Relaxed structures: P63/mmc Re(0001) on R-3c ScBO3(10-11)

8 cells of Re(0001) on 2 of ScBO3(10-11), with [1-100] along [1-210]; the film is strained by +0.0% and −4.3% in the plane and +1.3% along its normal. The learned potential PET-MAD placed the film on the substrate, for up to three pairs of terminations. DFT then relaxed up to 6 Å on each side of the interface, with the rest of the substrate held and the rest of the film rigid, and the same atoms of each slab alone.

The interface (B20O60Re48Sc20), relaxed in r2SCAN+rVV10:
148
Lattice="4.7643 0 0 0 10.5346 0 0 0 46.08" pbc="T T F"
O 4.233 5.876 6.534
O 1.513 3.309 6.952
Sc 2.425 5.129 6.952
O 3.589 2.131 7.279
B 0.049 6.616 7.521
O 1.433 6.833 7.456
B 2.309 2.34 7.595
Sc 0.041 2.993 8.547
O 0.797 9.499 8.464
O 3.239 4.448 8.636
O 4.107 7.061 8.629
O 1.704 1.785 8.72
Sc 2.354 8.349 8.714
O 1.065 4.731 9.522
B 0.068 9.894 9.524
O 3.444 9.941 9.486
B 2.421 4.713 9.697
O 4.071 2.249 10.4
O 1.694 7.486 10.429
Sc 2.388 0.946 10.511
Sc 4.756 6.229 10.554
O 0.696 10.229 10.729
O 3.049 5.048 10.859
O 1.379 2.561 11.541
O 3.761 7.825 11.54
B 0 2.549 11.556
B 2.389 7.81 11.583
O 3.072 0.137 12.401
O 0.69 5.405 12.401
Sc 2.382 4.13 12.559
Sc 0 9.398 12.559
O 4.075 2.856 12.716
O 1.692 8.123 12.716
O 1.003 0.449 13.554
B 2.382 0.449 13.554
B 0 5.716 13.554
O 3.385 5.716 13.554
O 1.692 3.31 14.393
O 4.075 8.577 14.393
Sc 0 2.035 14.55
Sc 2.382 7.303 14.55
O 3.072 0.761 14.707
O 0.69 6.028 14.707
B 2.382 3.622 15.546
O 3.761 3.622 15.546
B 0 8.889 15.546
O 1.379 8.889 15.546
O 0.69 1.215 16.384
O 3.072 6.482 16.384
Sc 0 5.208 16.542
Sc 2.382 10.475 16.542
O 1.692 3.933 16.699
O 4.075 9.201 16.699
B 0 1.526 17.537
O 3.385 1.526 17.537
O 1.003 6.794 17.537
B 2.382 6.794 17.537
O 4.075 4.387 18.376
O 1.692 9.654 18.376
Sc 2.382 3.113 18.533
Sc 0 8.38 18.533
O 0.69 1.838 18.69
O 3.072 7.106 18.69
B 0 4.699 19.529
O 1.379 4.699 19.529
B 2.382 9.966 19.529
O 3.761 9.966 19.529
O 3.072 2.292 20.367
O 0.69 7.559 20.367
Sc 0 1.018 20.524
Sc 2.382 6.285 20.524
O 4.075 5.011 20.682
O 1.692 10.278 20.682
O 0.995 2.586 21.47
B 2.368 2.573 21.518
B 0.009 7.857 21.533
O 3.397 7.846 21.552
O 1.684 5.406 22.27
O 4.128 0.137 22.376
Sc 4.706 4.14 22.446
Sc 2.409 9.475 22.558
O 3.059 2.847 22.68
O 0.704 8.14 22.703
B 2.305 5.668 23.451
O 1.395 0.427 23.621
B 0.006 0.492 23.569
O 3.672 5.676 23.608
O 0.763 3.239 24.048
O 3.042 8.524 24.383
Sc 2.45 2.018 24.549
Sc 0.028 7.342 24.519
O 4.06 0.89 24.642
O 1.509 5.876 24.569
B 0.269 3.277 25.314
B 2.531 8.01 25.547
O 3.724 3.508 25.582
O 1.268 8.208 26.005
O 3.408 7.051 26.134
O 1.279 3.082 26.229
Sc 2.548 5.053 26.151
Re 1.264 8.234 28.325
Re 1.285 2.965 28.378
Re 3.636 6.874 28.351
Re 1.269 0.313 28.516
Re 3.651 1.608 28.523
Re 3.65 9.561 28.515
Re 3.683 4.231 28.591
Re 1.206 5.599 28.566
Re 4.502 8.195 30.541
Re 4.464 0.301 30.649
Re 2.083 1.632 30.617
Re 4.507 2.931 30.64
Re 2.118 6.918 30.574
Re 2.083 9.511 30.612
Re 2.087 4.248 30.655
Re 4.467 5.595 30.678
Re 1.282 5.581 32.936
Re 1.278 8.21 32.944
Re 3.662 9.521 32.942
Re 1.28 0.304 32.953
Re 3.662 1.62 32.955
Re 1.286 2.941 32.98
Re 3.662 4.258 32.95
Re 3.66 6.899 32.953
Re 4.508 0.309 35.162
Re 2.126 1.625 35.162
Re 4.508 2.942 35.162
Re 2.126 4.259 35.162
Re 4.508 5.576 35.162
Re 2.126 6.893 35.162
Re 4.508 8.21 35.162
Re 2.126 9.527 35.162
Re 1.313 0.31 37.434
Re 3.695 1.627 37.434
Re 1.313 2.944 37.434
Re 3.695 4.261 37.434
Re 1.313 5.577 37.434
Re 3.695 6.894 37.434
Re 1.313 8.211 37.434
Re 3.695 9.528 37.434
Re 4.513 0.309 39.61
Re 2.131 1.626 39.61
Re 4.513 2.942 39.61
Re 2.131 4.259 39.61
Re 4.513 5.576 39.61
Re 2.131 6.893 39.61
Re 4.513 8.21 39.61
Re 2.131 9.527 39.61

The strained slab of P63/mmc Re(0001) alone (Re48), relaxed in r2SCAN+rVV10:
48
Lattice="4.7643 0 0 0 10.5346 0 0 0 25.6" pbc="T T F"
Re 1.254 0.316 7.245
Re 3.636 1.632 7.245
Re 1.254 2.95 7.245
Re 3.636 4.266 7.245
Re 1.254 5.583 7.245
Re 3.636 6.9 7.245
Re 1.254 8.217 7.245
Re 3.636 9.533 7.245
Re 4.453 0.316 9.382
Re 2.071 1.633 9.382
Re 4.453 2.95 9.382
Re 2.071 4.266 9.382
Re 4.453 5.583 9.382
Re 2.071 6.9 9.382
Re 4.453 8.217 9.382
Re 2.071 9.534 9.382
Re 1.262 0.316 11.716
Re 3.644 1.633 11.716
Re 1.262 2.949 11.716
Re 3.644 4.266 11.716
Re 1.262 5.583 11.716
Re 3.644 6.9 11.716
Re 1.262 8.217 11.716
Re 3.644 9.534 11.716
Re 4.49 0.316 13.924
Re 2.107 1.632 13.924
Re 4.49 2.949 13.924
Re 2.107 4.266 13.924
Re 4.49 5.583 13.924
Re 2.107 6.9 13.924
Re 4.49 8.217 13.924
Re 2.107 9.533 13.924
Re 1.294 0.317 16.197
Re 3.676 1.634 16.197
Re 1.294 2.951 16.197
Re 3.676 4.267 16.197
Re 1.294 5.584 16.197
Re 3.676 6.901 16.197
Re 1.294 8.218 16.197
Re 3.676 9.535 16.197
Re 4.495 0.316 18.372
Re 2.113 1.633 18.372
Re 4.495 2.949 18.372
Re 2.113 4.266 18.372
Re 4.495 5.583 18.372
Re 2.113 6.9 18.372
Re 4.495 8.217 18.372
Re 2.113 9.534 18.372
